Relaxed point defects in GaSb2In2Te2Cs (I-4m2)

Each is one defect in a periodic cell, named by the atoms that it adds and removes. Nearby atoms may have rearranged, and its site needn't be the most stable one. Unless it was free, the lattice is the bulk crystal's, which may come from another functional.

One In vacancy (Cs9Ga9In17Sb18Te18), relaxed in r2SCAN+rVV10:
71
Lattice="13.3907 0 0 0 13.3907 0 -20.086 -20.086 14.2875" pbc="T T T"
Ga 0 0 0
Ga 0 4.489 0.013
Ga 0 8.902 0.013
Ga 4.54 4.579 0.083
Ga 8.851 4.579 0.083
Ga 4.54 8.812 0.083
Ga 8.851 8.812 0.083
Sb 4.514 2.241 1.425
Sb 8.876 2.241 1.425
Sb 4.514 11.15 1.425
Sb 8.876 11.15 1.425
Sb 0 2.237 1.469
Sb 0 6.695 1.533
Sb 0 11.154 1.469
Sb 4.966 6.695 1.701
Sb 8.424 6.695 1.701
In -2.28 -2.22 3.114
In 2.28 -2.22 3.114
In -2.28 2.22 3.114
In 2.28 2.22 3.114
In -2.444 6.695 3.057
In 2.444 6.695 3.057
In 6.695 -2.262 3.208
In 6.695 2.262 3.208
Te 6.695 -4.596 4.606
Te 6.695 4.596 4.606
Te -2.27 -4.47 4.813
Te 2.27 -4.47 4.813
Te -2.248 0 4.849
Te 2.248 0 4.849
Te -2.27 4.47 4.813
Te 2.27 4.47 4.813
Te -6.695 0 4.864
Cs -8.826 -6.695 7.043
Cs -4.565 -6.695 7.043
Cs 0 -6.695 7.073
Cs -8.854 -2.272 7.072
Cs -4.537 -2.272 7.072
Cs 0 -2.236 7.106
Cs 0 2.236 7.106
Cs -8.854 2.272 7.072
Cs -4.537 2.272 7.072
Te -11.134 -8.92 9.384
Te -2.256 -8.92 9.384
Te -11.134 -4.471 9.384
Te -2.256 -4.471 9.384
Te -11.14 0 9.382
Te -6.695 0 9.434
Te -2.251 0 9.382
Te -6.695 -8.948 9.473
Te -6.695 -4.443 9.473
In -13.391 -13.391 11.091
In -8.935 -13.391 11.138
In -4.456 -13.391 11.138
In -13.391 -8.931 11.073
In -13.391 -4.46 11.073
In -8.949 -8.961 11.164
In -4.442 -8.961 11.164
In -8.949 -4.43 11.164
In -4.442 -4.43 11.164
Sb -13.391 -15.632 12.779
Sb -13.391 -11.149 12.779
Sb -17.849 -6.695 12.816
Sb -13.391 -6.695 12.766
Sb -8.932 -6.695 12.816
Sb -17.807 -15.588 12.887
Sb -8.975 -15.588 12.887
Sb -17.807 -11.194 12.887
Sb -8.975 -11.194 12.887
Ga -15.608 -6.695 14.265
Ga -11.174 -6.695 14.265
